Relaxed crystal structures

NaMnO2 (C2/m), relaxed in PBE0:
{"group": "C2/m", "cell": {"a": 5.698, "b": 2.847, "c": 5.81, "beta": 113.57}, "sites": [["Mn", "2a", 0, 0, 0], ["Na", "2d", 0, 0.5, 0.5], ["O", "4i", 0.2967, 0, 0.796]]}

NaMnO2 (P21/m), relaxed in r2SCAN+U+rVV10:
{"group": "P2_1/m", "cell": {"a": 3.139, "b": 10.142, "c": 5.438, "beta": 90.67}, "sites": [["Na", "4f", 0.7091, 0.1238, 0.4388], ["Mn", "4f", 0.2194, 0.1198, 0.9317], ["O", "4f", 0.2127, -0.003, 0.2063], ["O", "2e", 0.5533, 0.25, 0.0996], ["O", "2e", 0.1877, 0.25, 0.6774]]}

RbMnTi2O6 (C2/m), relaxed in r2SCAN+U+rVV10:
{"group": "C2/m", "cell": {"a": 16.648, "b": 3.813, "c": 8.913, "beta": 105.01}, "sites": [["Rb", "4i", -0.0112, 0, 0.2096], ["Mn", "4i", 0.3061, 0, 0.1007], ["Ti", "4i", 0.3139, 0, 0.438], ["Ti", "4i", 0.3219, 0, 0.781], ["O", "4i", 0.2255, 0, 0.9019], ["O", "4i", 0.2097, 0, 0.2425], ["O", "4i", 0.2189, 0, 0.5694], ["O", "4i", 0.3779, 0, 0.3009], ["O", "4i", 0.3857, 0, 0.6353], ["O", "4i", 0.3925, 0, 0.9674]]}

RbMnTiO4 (P21/m), relaxed in r2SCAN+U+rVV10:
{"group": "P2_1/m", "cell": {"a": 8.473, "b": 3.899, "c": 5.951, "beta": 102.95}, "sites": [["Rb", "2e", 0.4322, 0.75, 0.2322], ["Mn", "2e", 0.1042, 0.25, 0.1451], ["Ti", "2e", 0.1322, 0.25, 0.6506], ["O", "2e", 0.946, 0.25, 0.8594], ["O", "2e", 0.927, 0.25, 0.3677], ["O", "2e", 0.258, 0.25, 0.4323], ["O", "2e", 0.2714, 0.25, 0.9267]]}

RbMnTiO4 (C2/m), relaxed in r2SCAN+U+rVV10:
{"group": "C2/m", "cell": {"a": 16.094, "b": 3.834, "c": 6.055, "beta": 103.85}, "sites": [["Rb", "4i", 0.9857, 0, 0.2409], ["Mn", "4i", 0.3064, 0, 0.1465], ["Ti", "4i", 0.3202, 0, 0.6509], ["O", "4i", 0.2211, 0, 0.8593], ["O", "4i", 0.2106, 0, 0.3679], ["O", "4i", 0.386, 0, 0.4358], ["O", "4i", 0.3936, 0, 0.9243]]}
